Relaxed surfaces of MoC (Immm)

Miller indices refer to the conventional cell with roughly a = 2.9 Å, b = 2.9 Å, c = 30.2 Å. A slab's termination, or an adsorbate's site, needn't be the most stable one. Unless it was free, the lattice is the bulk crystal's, which may come from another functional.

A (001) slab (6 C and 6 Mo atoms), relaxed in PBEsol with the first 4 atoms held:
12
Lattice="2.8543 0 0 0 2.876 0 0 0 28.1086" pbc="T T F"
C 1.427 1.438 12.273
Mo 0 0 13.018
Mo 1.427 1.438 15.091
C 0 0 15.836
C 0 0 7.501
Mo 1.427 1.438 8.068
C 0 1.438 9.764
Mo 1.427 0 10.577
Mo 0 1.438 17.531
C 1.427 0 18.345
Mo 0 0 20.041
C 1.427 1.438 20.607
